Relaxed crystal structures

Pt2Si (I4/mmm), relaxed in PBE:
{"group": "I4/mmm", "cell": {"a": 3.972, "c": 6.009}, "sites": [["Pt", "4d", 0, 0.5, 0.25], ["Si", "2a", 0, 0, 0]]}

TaPtSi (Pnma), relaxed in PBE:
{"group": "Pnma", "cell": {"a": 6.457, "b": 3.838, "c": 7.438}, "sites": [["Ta", "4c", 0.0255, 0.25, 0.663], ["Pt", "4c", 0.1533, 0.25, 0.0688], ["Si", "4c", 0.7698, 0.25, 0.1254]]}

NbPtSi (Pnma), relaxed in PBE:
{"group": "Pnma", "cell": {"a": 6.476, "b": 3.849, "c": 7.424}, "sites": [["Nb", "4c", 0.0268, 0.25, 0.6651], ["Pt", "4c", 0.1519, 0.25, 0.0654], ["Si", "4c", 0.7685, 0.25, 0.1258]]}

Hf3Pt3Si2 (Cmcm), relaxed in PBE:
{"group": "Cmcm", "cell": {"a": 3.975, "b": 10.147, "c": 13.88}, "sites": [["Hf", "8f", 0, 0.4255, 0.1158], ["Hf", "4c", 0, 0.1438, 0.25], ["Pt", "8f", 0, 0.702, 0.1002], ["Pt", "4c", 0, 0.878, 0.25], ["Si", "8f", 0, 0.112, 0.0291]]}

TaPtSi (P-62m), relaxed in PBE:
{"group": "P-62m", "cell": {"a": 6.424, "c": 3.883}, "sites": [["Ta", "3g", 0.5922, 0, 0.5], ["Pt", "3f", 0.265, 0, 0], ["Si", "2c", "1/3", "2/3", 0], ["Si", "1b", 0, 0, 0.5]]}

Ta4Pt5Si4 (I4/m), relaxed in PBE:
{"group": "I4/m", "cell": {"a": 10.266, "c": 3.82}, "sites": [["Ta", "8h", 0.3075, 0.3781, 0], ["Pt", "2a", 0, 0, 0], ["Pt", "8h", 0.1154, 0.5971, 0], ["Si", "8h", 0.0613, 0.2406, 0]]}

Ta4Pt5Si3 (Pm), relaxed in PBE:
{"group": "Pm", "cell": {"a": 6.493, "b": 3.826, "c": 7.64, "beta": 91.84}, "sites": [["Ta", "1a", 0.0255, 0, 0.655], ["Ta", "1b", 0.4713, 0.5, 0.1716], ["Ta", "1b", 0.9554, 0.5, 0.3216], ["Ta", "1a", 0.5269, 0, 0.8229], ["Pt", "1a", 0.159, 0, 0.0576], ["Pt", "1b", 0.3376, 0.5, 0.562], ["Pt", "1b", 0.8605, 0.5, 0.8985], ["Pt", "1a", 0.6279, 0, 0.4485], ["Pt", "1a", 0.743, 0, 0.1219], ["Si", "1b", 0.733, 0.5, 0.6127], ["Si", "1b", 0.2368, 0.5, 0.8673], ["Si", "1a", 0.2476, 0, 0.3673]]}

TaPtSi (P4/nmm), relaxed in PBE:
{"group": "P4/nmm", "origin": 2, "cell": {"a": 3.764, "c": 6.632}, "sites": [["Ta", "2c", 0.25, 0.25, 0.6327], ["Pt", "2a", 0.75, 0.25, 0], ["Si", "2c", 0.25, 0.25, 0.2515]]}

TaPtSi (P21/m), relaxed in PBE:
{"group": "P2_1/m", "cell": {"a": 6.501, "b": 3.845, "c": 11.085, "beta": 89.74}, "sites": [["Ta", "2e", 0.4711, 0.75, 0.109], ["Ta", "2e", 0.9715, 0.75, 0.2116], ["Ta", "2e", 0.3605, 0.75, 0.4252], ["Pt", "2e", 0.1552, 0.25, 0.0447], ["Pt", "2e", 0.6249, 0.25, 0.2949], ["Pt", "2e", 0.0193, 0.25, 0.4086], ["Si", "2e", 0.7649, 0.25, 0.0889], ["Si", "2e", 0.2697, 0.25, 0.2507], ["Si", "2e", 0.7615, 0.75, 0.4121]]}
